Relaxed structures from a DFT study of Ti at the coincidence interface of Cu(001) with TiN(001)

They can include metastable forms and reference structures, such as a clean host or a free molecule. Learned potentials proposed many of the starting structures, and made any amorphous part.

A slab (Cu104N36Ti37, net moment 1.8 μB), relaxed in r2SCAN with the first 31 atoms held:
177
Lattice="-7.5849 5.0566 0 -5.0566 -7.5849 0 0 0 35.75" pbc="T T F"
Ti -5.434 -5.484 12.796
N -3.381 -5.057 12.801
Ti -8.009 -3.838 12.8
Ti -3.754 -2.96 12.795
Ti -10.541 -2.147 12.797
Ti -6.322 -1.265 12.835
Ti -2.104 -0.383 12.797
N -0.001 -0.001 12.756
Ti -8.89 0.43 12.795
Ti -4.635 1.309 12.8
N -2.529 1.681 12.799
N -9.263 2.527 12.801
Ti -7.211 2.954 12.796
N -5.06 3.374 12.799
N -5.921 -3.395 12.881
N -8.451 -1.667 12.879
N -4.193 -0.863 12.879
N -6.724 0.865 12.881
Cu -6.232 -3.709 14.977
Cu -8.767 -1.352 14.977
Cu -3.877 -1.178 14.977
Cu -6.413 1.179 14.977
Cu -6.346 -6.317 15.24
Cu -1.272 -1.289 15.243
Cu -11.373 -1.241 15.243
Cu -6.299 3.787 15.24
Cu -8.835 -3.83 15.317
Cu -3.756 -3.778 15.316
Cu -8.888 1.248 15.316
Cu -3.809 1.3 15.317
Cu -6.322 -1.265 15.42
N -5.481 -5.482 6.498
N -8.009 -3.794 6.5
N -3.796 -2.953 6.5
N -10.537 -2.109 6.498
N -6.323 -1.267 6.512
N -2.108 -0.425 6.499
N -8.849 0.418 6.5
N -4.637 1.259 6.5
N -7.165 2.947 6.498
Ti -1.691 -2.533 6.65
Ti -10.954 -0.002 6.649
Ti -0.002 -0.003 6.641
Ti -5.058 3.364 6.65
Ti -5.9 -3.37 6.662
Ti -8.425 -1.691 6.662
Ti -4.221 -0.844 6.662
Ti -6.746 0.835 6.662
Ti -2.531 1.686 6.65
N -5.9 -3.371 8.629
N -1.689 -2.53 8.606
N -8.426 -1.689 8.629
N -4.219 -0.844 8.629
N -10.956 -0.004 8.606
N -0.002 -0.003 8.594
N -6.745 0.837 8.629
N -2.53 1.684 8.607
N -5.059 3.367 8.606
Ti -5.478 -5.476 8.656
Ti -8.005 -3.794 8.661
Ti -3.796 -2.949 8.661
Ti -10.532 -2.111 8.657
Ti -6.323 -1.267 8.675
Ti -2.114 -0.423 8.656
Ti -8.85 0.415 8.661
Ti -4.64 1.26 8.661
Ti -7.167 2.943 8.656
Ti -5.904 -3.372 10.731
Ti -1.688 -2.527 10.707
Ti -8.428 -1.687 10.732
Ti -4.217 -0.845 10.732
Ti -10.957 -0.006 10.707
Ti -0.002 -0.002 10.709
Ti -6.741 0.84 10.73
Ti -2.529 1.684 10.708
Ti -5.06 3.369 10.708
N -5.477 -5.479 10.764
N -8.006 -3.792 10.776
N -3.797 -2.95 10.774
N -10.535 -2.111 10.765
N -6.323 -1.266 10.805
N -2.111 -0.421 10.766
N -8.849 0.418 10.774
N -4.639 1.26 10.776
N -7.169 2.947 10.764
Cu -7.554 -5.034 16.999
Cu -5.081 -5.043 16.962
Cu -7.584 -2.553 16.998
Cu -10.1 -2.505 16.961
Cu -5.034 -2.526 16.999
Cu -2.551 -2.497 17.001
Cu -10.094 -0.031 17.002
Cu -7.612 -0.003 16.998
Cu -5.062 0.025 17.001
Cu -2.545 -0.023 16.963
Cu -0.002 0 16.987
Cu -7.564 2.513 16.961
Cu -5.09 2.507 17.001
Cu -6.325 -6.325 18.769
Cu -8.863 -3.795 18.778
Cu -6.313 -3.787 18.788
Cu -3.792 -3.805 18.776
Cu -11.385 -1.261 18.769
Cu -8.847 -1.274 18.788
Cu -6.324 -1.265 18.783
Cu -3.798 -1.255 18.789
Cu -1.259 -1.267 18.77
Cu -8.855 1.276 18.779
Cu -6.334 1.261 18.789
Cu -3.783 1.269 18.778
Cu -6.32 3.799 18.77
Cu -7.585 -5.055 20.57
Cu -5.061 -5.063 20.571
Cu -10.124 -2.524 20.571
Cu -7.588 -2.533 20.575
Cu -5.051 -2.53 20.573
Cu -2.533 -2.525 20.569
Cu -10.116 -0.002 20.571
Cu -7.595 0.002 20.573
Cu -5.056 0.006 20.567
Cu -2.523 -0.002 20.568
Cu -0.004 0.003 20.568
Cu -7.584 2.537 20.573
Cu -5.062 2.528 20.571
Cu -6.319 -1.261 22.346
Cu -6.327 -6.322 22.367
Cu -8.855 -3.795 22.352
Cu -6.322 -3.793 22.355
Cu -3.793 -3.792 22.357
Cu -11.386 -1.263 22.365
Cu -8.853 -1.265 22.359
Cu -3.792 -1.259 22.36
Cu -1.268 -1.259 22.362
Cu -8.855 1.272 22.352
Cu -6.321 1.263 22.356
Cu -3.789 1.261 22.355
Cu -6.327 3.799 22.363
Cu -5.067 -5.05 24.145
Cu -10.112 -2.53 24.141
Cu -7.581 -2.528 24.138
Cu -5.055 -2.523 24.14
Cu -10.114 0.004 24.141
Cu -7.587 0.002 24.135
Cu -7.591 2.528 24.14
Cu -5.057 2.523 24.137
Cu -7.593 -5.05 24.152
Cu -2.533 -2.523 24.153
Cu -5.057 0.002 24.154
Cu -2.535 0.002 24.167
Cu -0.009 0 24.162
Cu -8.857 -3.773 25.934
Cu -6.309 -3.777 25.946
Cu -3.807 -3.808 25.94
Cu -11.374 -1.263 25.913
Cu -8.853 -1.264 25.936
Cu -6.328 -1.261 25.924
Cu -8.862 1.255 25.932
Cu -6.341 1.275 25.933
Cu -6.305 3.779 25.93
Cu -6.339 -6.314 25.961
Cu -3.781 -1.254 25.968
Cu -1.273 -1.255 25.967
Cu -3.787 1.264 25.966
Cu -5.117 -5.057 27.728
Cu -7.613 -4.941 27.687
Cu -12.585 -2.563 27.67
Cu -10.055 -2.571 27.721
Cu -2.525 -2.607 27.685
Cu -7.547 -2.465 27.684
Cu -5.024 -2.505 27.696
Cu -10.125 -0.026 27.706
Cu -7.628 0.031 27.678
Cu -5.148 -0.005 27.665
Cu -7.604 2.541 27.693
Cu -5.052 2.492 27.695
Ti -2.529 0.023 27.977
Cu -11.404 -1.307 29.264

A slab (Cu104N36Ti37, net moment 1.8 μB), relaxed in r2SCAN with the first 31 atoms held:
177
Lattice="-7.5849 5.0566 0 -5.0566 -7.5849 0 0 0 35.75" pbc="T T F"
Ti -5.434 -5.484 12.796
N -3.381 -5.057 12.801
Ti -8.009 -3.838 12.8
Ti -3.754 -2.96 12.795
Ti -10.541 -2.147 12.797
Ti -6.322 -1.265 12.835
Ti -2.104 -0.383 12.797
N -0.001 -0.001 12.756
Ti -8.89 0.43 12.795
Ti -4.635 1.309 12.8
N -2.529 1.681 12.799
N -9.263 2.527 12.801
Ti -7.211 2.954 12.796
N -5.06 3.374 12.799
N -5.921 -3.395 12.881
N -8.451 -1.667 12.879
N -4.193 -0.863 12.879
N -6.724 0.865 12.881
Cu -6.232 -3.709 14.977
Cu -8.767 -1.352 14.977
Cu -3.877 -1.178 14.977
Cu -6.413 1.179 14.977
Cu -6.346 -6.317 15.24
Cu -1.272 -1.289 15.243
Cu -11.373 -1.241 15.243
Cu -6.299 3.787 15.24
Cu -8.835 -3.83 15.317
Cu -3.756 -3.778 15.316
Cu -8.888 1.248 15.316
Cu -3.809 1.3 15.317
Cu -6.322 -1.265 15.42
N -5.481 -5.478 6.498
N -8.008 -3.79 6.499
N -3.795 -2.948 6.499
N -10.538 -2.105 6.499
N -6.323 -1.263 6.511
N -2.108 -0.421 6.499
N -8.85 0.423 6.499
N -4.637 1.264 6.5
N -7.164 2.952 6.498
Ti -7.588 -5.895 6.649
Ti -3.37 -5.055 6.648
Ti -1.69 -2.528 6.649
Ti -0.002 0.001 6.64
Ti -5.057 3.369 6.649
Ti -5.899 -3.366 6.661
Ti -8.425 -1.687 6.661
Ti -4.221 -0.84 6.662
Ti -6.747 0.84 6.661
N -7.586 -5.897 8.606
N -3.371 -5.057 8.605
N -5.9 -3.367 8.628
N -1.689 -2.527 8.605
N -8.426 -1.686 8.629
N -4.219 -0.841 8.629
N -0.002 0.001 8.594
N -6.745 0.84 8.628
N -5.059 3.37 8.606
Ti -5.478 -5.473 8.656
Ti -8.005 -3.79 8.66
Ti -3.795 -2.946 8.66
Ti -10.532 -2.108 8.656
Ti -6.323 -1.264 8.675
Ti -2.113 -0.419 8.657
Ti -8.85 0.419 8.66
Ti -4.64 1.264 8.66
Ti -7.167 2.946 8.656
Ti -3.372 -5.059 10.706
Ti -5.904 -3.37 10.73
Ti -1.688 -2.525 10.706
Ti -8.428 -1.685 10.731
Ti -4.217 -0.843 10.731
Ti -0.002 0 10.709
Ti -6.742 0.842 10.73
Ti -2.529 1.686 10.707
Ti -5.06 3.371 10.707
N -5.477 -5.477 10.764
N -8.006 -3.79 10.775
N -3.797 -2.948 10.774
N -10.535 -2.109 10.765
N -6.323 -1.264 10.804
N -2.111 -0.418 10.766
N -8.849 0.42 10.773
N -4.639 1.262 10.776
N -7.169 2.949 10.764
Cu -7.554 -5.036 17
Cu -5.082 -5.043 16.961
Cu -7.584 -2.554 16.998
Cu -10.1 -2.507 16.961
Cu -5.033 -2.527 16.998
Cu -2.551 -2.498 17.001
Cu -10.093 -0.032 17.001
Cu -7.612 -0.004 16.998
Cu -5.062 0.024 17.002
Cu -2.545 -0.024 16.962
Cu -0.003 -0.001 16.988
Cu -7.564 2.513 16.961
Cu -5.091 2.505 17.001
Cu -6.325 -6.327 18.771
Cu -8.862 -3.797 18.777
Cu -6.313 -3.789 18.788
Cu -3.792 -3.807 18.776
Cu -11.385 -1.263 18.769
Cu -8.847 -1.276 18.788
Cu -6.323 -1.268 18.782
Cu -3.797 -1.256 18.789
Cu -1.26 -1.269 18.771
Cu -8.855 1.276 18.777
Cu -6.335 1.259 18.788
Cu -3.782 1.269 18.778
Cu -6.32 3.798 18.77
Cu -7.585 -5.056 20.573
Cu -5.061 -5.064 20.57
Cu -10.122 -2.526 20.57
Cu -7.588 -2.535 20.576
Cu -5.051 -2.531 20.571
Cu -2.534 -2.53 20.573
Cu -10.113 -0.004 20.57
Cu -7.594 -0.002 20.57
Cu -5.059 0.004 20.568
Cu -2.525 -0.004 20.567
Cu -0.001 -0.001 20.57
Cu -7.584 2.534 20.573
Cu -5.063 2.524 20.568
Cu -6.32 -1.263 22.35
Cu -6.327 -6.324 22.363
Cu -8.857 -3.797 22.351
Cu -6.319 -3.792 22.356
Cu -3.794 -3.796 22.359
Cu -11.381 -1.265 22.36
Cu -8.849 -1.267 22.364
Cu -3.798 -1.26 22.36
Cu -1.269 -1.264 22.355
Cu -8.849 1.263 22.352
Cu -6.323 1.259 22.36
Cu -3.795 1.26 22.356
Cu -6.322 3.79 22.362
Cu -7.597 -5.054 24.14
Cu -5.063 -5.057 24.143
Cu -10.112 -2.532 24.143
Cu -7.578 -2.533 24.139
Cu -5.058 -2.526 24.149
Cu -2.53 -2.523 24.14
Cu -10.113 0.003 24.142
Cu -0.004 -0.006 24.143
Cu -7.589 2.519 24.142
Cu -5.059 2.521 24.15
Cu -7.583 -0.003 24.153
Cu -5.061 -0.002 24.165
Cu -2.536 -0.003 24.154
Cu -6.319 -6.324 25.922
Cu -8.846 -3.77 25.942
Cu -6.329 -3.818 25.942
Cu -3.799 -3.803 25.926
Cu -11.38 -1.266 25.924
Cu -8.857 -1.265 25.924
Cu -1.244 -1.275 25.941
Cu -8.876 1.27 25.942
Cu -6.319 3.798 25.926
Cu -6.31 -1.268 25.963
Cu -3.801 -1.258 25.964
Cu -6.32 1.253 25.964
Cu -3.808 1.262 25.962
Cu -7.637 -5.072 27.696
Cu -5.124 -5.102 27.711
Cu -5.045 -2.626 27.683
Cu -10.053 -2.488 27.712
Cu -7.539 -2.518 27.696
Cu -2.543 -2.483 27.697
Cu -7.676 -0.015 27.666
Cu -2.443 0.011 27.667
Cu -10.153 0.059 27.712
Cu -7.576 2.48 27.699
Cu -5.073 2.62 27.682
Cu -7.552 4.992 27.71
Ti -5.059 -0.003 27.959
Cu -11.384 -1.267 29.268

A slab (Cu105N36Ti37, net moment 1.8 μB), relaxed in r2SCAN with the first 31 atoms held:
178
Lattice="-7.5849 5.0566 0 -5.0566 -7.5849 0 0 0 35.75" pbc="T T F"
Ti -5.434 -5.484 12.796
N -3.381 -5.057 12.801
Ti -8.009 -3.838 12.8
Ti -3.754 -2.96 12.795
Ti -10.541 -2.147 12.797
Ti -6.322 -1.265 12.835
Ti -2.104 -0.383 12.797
N -0.001 -0.001 12.756
Ti -8.89 0.43 12.795
Ti -4.635 1.309 12.8
N -2.529 1.681 12.799
N -9.263 2.527 12.801
Ti -7.211 2.954 12.796
N -5.06 3.374 12.799
N -5.921 -3.395 12.881
N -8.451 -1.667 12.879
N -4.193 -0.863 12.879
N -6.724 0.865 12.881
Cu -6.232 -3.709 14.977
Cu -8.767 -1.352 14.977
Cu -3.877 -1.178 14.977
Cu -6.413 1.179 14.977
Cu -6.346 -6.317 15.24
Cu -1.272 -1.289 15.243
Cu -11.373 -1.241 15.243
Cu -6.299 3.787 15.24
Cu -8.835 -3.83 15.317
Cu -3.756 -3.778 15.316
Cu -8.888 1.248 15.316
Cu -3.809 1.3 15.317
Cu -6.322 -1.265 15.42
Ti -10.526 -2.104 4.629
N -5.508 -5.461 6.515
N -7.984 -3.807 6.517
N -3.796 -2.945 6.498
N -10.534 -2.107 6.492
N -6.317 -1.263 6.51
N -2.113 -0.423 6.497
N -8.834 0.447 6.518
N -4.636 1.257 6.5
N -7.182 2.924 6.514
Ti -3.388 -4.968 6.599
Ti -8.34 -1.673 6.612
Ti -0.091 -0.017 6.59
Ti -5.042 3.282 6.6
Ti -7.577 -5.878 6.657
Ti -5.91 -3.383 6.669
Ti -4.22 -0.842 6.667
Ti -6.761 0.849 6.669
Ti -9.258 2.515 6.657
Ti -10.537 -2.108 8.548
N -7.585 -5.895 8.611
N -3.372 -5.052 8.599
N -5.903 -3.372 8.633
N -1.686 -2.53 8.61
N -8.423 -1.686 8.621
N -4.218 -0.842 8.632
N -0.007 -0.001 8.588
N -6.748 0.841 8.633
N -5.057 3.365 8.599
Ti -5.452 -5.491 8.653
Ti -8.03 -3.775 8.66
Ti -3.796 -2.946 8.668
Ti -6.321 -1.264 8.684
Ti -2.113 -0.42 8.663
Ti -8.866 0.393 8.659
Ti -4.641 1.26 8.669
Ti -7.15 2.972 8.654
Ti -5.903 -3.369 10.732
Ti -12.639 -2.528 10.713
Ti -1.689 -2.525 10.71
N -10.533 -2.11 10.744
Ti -8.431 -1.686 10.739
Ti -4.218 -0.843 10.73
Ti -10.956 -0.01 10.712
Ti -6.741 0.84 10.733
Ti -2.529 1.686 10.711
Ti -5.061 3.373 10.712
N -5.477 -5.477 10.762
N -8.005 -3.791 10.774
N -3.795 -2.953 10.773
N -6.327 -1.265 10.803
N -2.107 -0.419 10.764
N -8.848 0.42 10.772
N -4.64 1.266 10.775
N -7.169 2.947 10.763
Cu -7.554 -5.035 16.999
Cu -5.082 -5.043 16.962
Cu -7.584 -2.554 16.998
Cu -10.1 -2.506 16.961
Cu -5.034 -2.526 16.999
Cu -2.552 -2.497 17.001
Cu -10.094 -0.032 17.002
Cu -7.612 -0.003 16.999
Cu -5.062 0.024 17.001
Cu -2.545 -0.024 16.963
Cu -0.002 -0.001 16.988
Cu -7.564 2.513 16.961
Cu -5.091 2.505 17.001
Cu -6.326 -6.327 18.77
Cu -8.862 -3.797 18.777
Cu -6.313 -3.789 18.788
Cu -3.791 -3.805 18.777
Cu -11.385 -1.262 18.768
Cu -8.847 -1.276 18.787
Cu -6.324 -1.266 18.783
Cu -3.798 -1.255 18.79
Cu -1.26 -1.269 18.771
Cu -8.855 1.277 18.778
Cu -6.335 1.26 18.79
Cu -3.782 1.269 18.779
Cu -6.32 3.798 18.77
Cu -7.583 -5.054 20.573
Cu -5.06 -5.064 20.569
Cu -10.123 -2.524 20.569
Cu -7.59 -2.535 20.576
Cu -5.053 -2.532 20.573
Cu -2.534 -2.529 20.573
Cu -10.114 -0.004 20.569
Cu -7.597 0 20.573
Cu -5.059 0.006 20.57
Cu -2.522 -0.003 20.57
Cu -0.001 0.001 20.568
Cu -7.584 2.535 20.573
Cu -5.061 2.528 20.57
Cu -6.325 -1.264 22.345
Cu -6.321 -6.321 22.364
Cu -8.857 -3.792 22.355
Cu -6.32 -3.794 22.359
Cu -3.794 -3.799 22.361
Cu -11.381 -1.263 22.364
Cu -8.855 -1.267 22.365
Cu -3.796 -1.263 22.355
Cu -1.264 -1.264 22.357
Cu -8.854 1.266 22.355
Cu -6.325 1.265 22.355
Cu -3.79 1.264 22.351
Cu -6.323 3.796 22.363
Cu -7.592 -5.053 24.145
Cu -7.583 -2.531 24.145
Cu -5.059 -2.525 24.142
Cu -2.531 -2.525 24.145
Cu -7.586 -0.001 24.142
Cu -5.061 0 24.141
Cu -2.533 0 24.144
Cu -7.59 2.524 24.147
Cu -5.059 2.524 24.143
Cu -5.061 -5.055 24.155
Cu -10.115 -2.53 24.156
Cu -10.113 0.001 24.154
Cu -0.004 -0.002 24.156
Cu -6.326 -6.319 25.942
Cu -8.857 -3.788 25.946
Cu -6.319 -3.796 25.946
Cu -3.795 -3.792 25.943
Cu -11.381 -1.263 25.939
Cu -8.85 -1.267 25.943
Cu -6.322 -1.265 25.939
Cu -3.796 -1.261 25.939
Cu -1.263 -1.261 25.945
Cu -8.857 1.26 25.946
Cu -6.326 1.261 25.939
Cu -3.797 1.265 25.938
Cu -6.324 3.791 25.943
Cu -7.602 -5.054 27.676
Cu -5.088 -5.031 27.706
Cu -10.091 -2.553 27.707
Cu -7.574 -2.531 27.676
Cu -5.054 -2.517 27.675
Cu -2.529 -2.514 27.676
Cu -10.093 0.026 27.706
Cu -7.578 -0.005 27.676
Cu -5.06 0 27.674
Cu -2.542 0.004 27.677
Cu -0.028 -0.027 27.704
Cu -7.591 2.515 27.677
Cu -5.065 2.517 27.674
Cu -11.385 -1.265 29.241

A slab (Cu105N36Ti37, net moment 0.3 μB), relaxed in r2SCAN with the first 31 atoms held:
178
Lattice="-7.5849 5.0566 0 -5.0566 -7.5849 0 0 0 35.75" pbc="T T F"
Ti -5.434 -5.484 12.796
N -3.381 -5.057 12.801
Ti -8.009 -3.838 12.8
Ti -3.754 -2.96 12.795
Ti -10.541 -2.147 12.797
Ti -6.322 -1.265 12.835
Ti -2.104 -0.383 12.797
N -0.001 -0.001 12.756
Ti -8.89 0.43 12.795
Ti -4.635 1.309 12.8
N -2.529 1.681 12.799
N -9.263 2.527 12.801
Ti -7.211 2.954 12.796
N -5.06 3.374 12.799
N -5.921 -3.395 12.881
N -8.451 -1.667 12.879
N -4.193 -0.863 12.879
N -6.724 0.865 12.881
Cu -6.232 -3.709 14.977
Cu -8.767 -1.352 14.977
Cu -3.877 -1.178 14.977
Cu -6.413 1.179 14.977
Cu -6.346 -6.317 15.24
Cu -1.272 -1.289 15.243
Cu -11.373 -1.241 15.243
Cu -6.299 3.787 15.24
Cu -8.835 -3.83 15.317
Cu -3.756 -3.778 15.316
Cu -8.888 1.248 15.316
Cu -3.809 1.3 15.317
Cu -6.322 -1.265 15.42
Ti -6.321 4.212 4.959
N -10.58 -2.171 6.324
N -7.122 3.016 6.325
N -5.511 -5.433 6.516
N -7.957 -3.799 6.519
N -3.789 -2.956 6.496
N -6.331 -1.259 6.508
N -2.164 -0.414 6.516
N -8.85 0.421 6.466
N -4.61 1.217 6.52
Ti -3.363 -5.011 6.625
Ti -1.729 -2.555 6.625
Ti -8.388 -1.663 6.639
Ti -0.218 0.143 6.635
Ti -6.753 0.794 6.638
Ti -4.848 3.229 6.646
Ti -5.909 -3.381 6.676
Ti -4.212 -0.831 6.677
Ti -2.533 1.688 6.684
N -5.897 -3.363 8.642
N -1.685 -2.529 8.586
Ti -10.547 -2.124 8.597
N -8.432 -1.687 8.61
N -4.223 -0.848 8.643
N -10.954 -0.005 8.586
N -0.009 0.004 8.615
Ti -8.849 0.417 8.644
N -6.748 0.843 8.61
N -2.531 1.687 8.634
Ti -7.157 2.963 8.593
N -5.054 3.365 8.627
Ti -5.466 -5.468 8.685
Ti -8.005 -3.776 8.69
Ti -3.789 -2.953 8.665
Ti -6.33 -1.261 8.68
Ti -2.114 -0.435 8.686
Ti -4.654 1.254 8.691
Ti -5.903 -3.368 10.736
N -10.536 -2.111 10.739
Ti -8.435 -1.682 10.723
Ti -4.218 -0.847 10.737
Ti -10.952 -0.007 10.699
Ti -6.747 0.845 10.723
Ti -2.529 1.686 10.723
Ti -9.267 2.527 10.699
N -7.168 2.949 10.738
Ti -5.071 3.376 10.711
Ti -7.578 5.049 10.711
N -5.474 -5.477 10.772
N -8.008 -3.788 10.783
N -3.796 -2.95 10.775
N -6.324 -1.263 10.805
N -2.11 -0.423 10.773
N -8.849 0.419 10.766
N -4.643 1.262 10.783
Cu -7.554 -5.035 16.999
Cu -5.082 -5.042 16.962
Cu -7.584 -2.554 16.998
Cu -10.1 -2.505 16.962
Cu -5.033 -2.525 16.999
Cu -2.552 -2.497 17.001
Cu -10.094 -0.031 17.002
Cu -7.612 -0.003 16.999
Cu -5.062 0.024 17.001
Cu -2.545 -0.024 16.963
Cu -0.003 0 16.989
Cu -7.563 2.514 16.961
Cu -5.09 2.506 17.002
Cu -6.325 -6.326 18.771
Cu -8.861 -3.796 18.777
Cu -6.313 -3.788 18.788
Cu -3.791 -3.804 18.777
Cu -11.385 -1.261 18.768
Cu -8.846 -1.275 18.787
Cu -6.323 -1.265 18.783
Cu -3.798 -1.254 18.79
Cu -1.26 -1.268 18.771
Cu -8.854 1.278 18.777
Cu -6.334 1.26 18.79
Cu -3.782 1.269 18.779
Cu -6.32 3.799 18.77
Cu -5.057 -7.582 20.568
Cu -7.583 -5.053 20.573
Cu -5.059 -5.063 20.569
Cu -10.122 -2.523 20.569
Cu -7.589 -2.534 20.576
Cu -5.052 -2.531 20.573
Cu -2.533 -2.528 20.573
Cu -10.113 -0.003 20.569
Cu -7.596 0.001 20.573
Cu -5.058 0.006 20.57
Cu -2.522 -0.002 20.57
Cu -7.584 2.536 20.573
Cu -5.06 2.529 20.57
Cu -6.324 -1.263 22.345
Cu -6.32 -6.32 22.363
Cu -8.856 -3.791 22.355
Cu -6.319 -3.793 22.359
Cu -3.793 -3.798 22.361
Cu -11.38 -1.262 22.364
Cu -8.854 -1.266 22.365
Cu -3.795 -1.262 22.355
Cu -1.263 -1.263 22.357
Cu -8.854 1.267 22.355
Cu -6.325 1.266 22.355
Cu -3.79 1.265 22.351
Cu -6.322 3.797 22.363
Cu -7.591 -5.052 24.145
Cu -7.582 -2.529 24.145
Cu -5.058 -2.524 24.142
Cu -2.53 -2.524 24.145
Cu -7.585 0 24.142
Cu -5.06 0.001 24.141
Cu -2.532 0.001 24.144
Cu -7.589 2.526 24.147
Cu -5.058 2.525 24.143
Cu -5.06 -5.054 24.155
Cu -10.114 -2.529 24.156
Cu -10.112 0.003 24.154
Cu -0.003 0 24.156
Cu -6.325 -6.318 25.942
Cu -8.856 -3.787 25.946
Cu -6.318 -3.794 25.946
Cu -3.794 -3.79 25.943
Cu -11.38 -1.262 25.939
Cu -8.849 -1.265 25.943
Cu -6.321 -1.264 25.939
Cu -3.794 -1.26 25.939
Cu -1.262 -1.259 25.945
Cu -8.856 1.261 25.946
Cu -6.325 1.262 25.939
Cu -3.796 1.266 25.938
Cu -6.323 3.792 25.943
Cu -7.601 -5.053 27.676
Cu -5.086 -5.03 27.706
Cu -10.09 -2.551 27.707
Cu -7.573 -2.53 27.676
Cu -5.053 -2.516 27.675
Cu -2.528 -2.513 27.676
Cu -10.092 0.028 27.707
Cu -7.577 -0.003 27.676
Cu -5.059 0.002 27.674
Cu -2.541 0.005 27.677
Cu -0.027 -0.025 27.704
Cu -7.589 2.516 27.677
Cu -5.064 2.518 27.674
Cu -11.383 -1.263 29.241
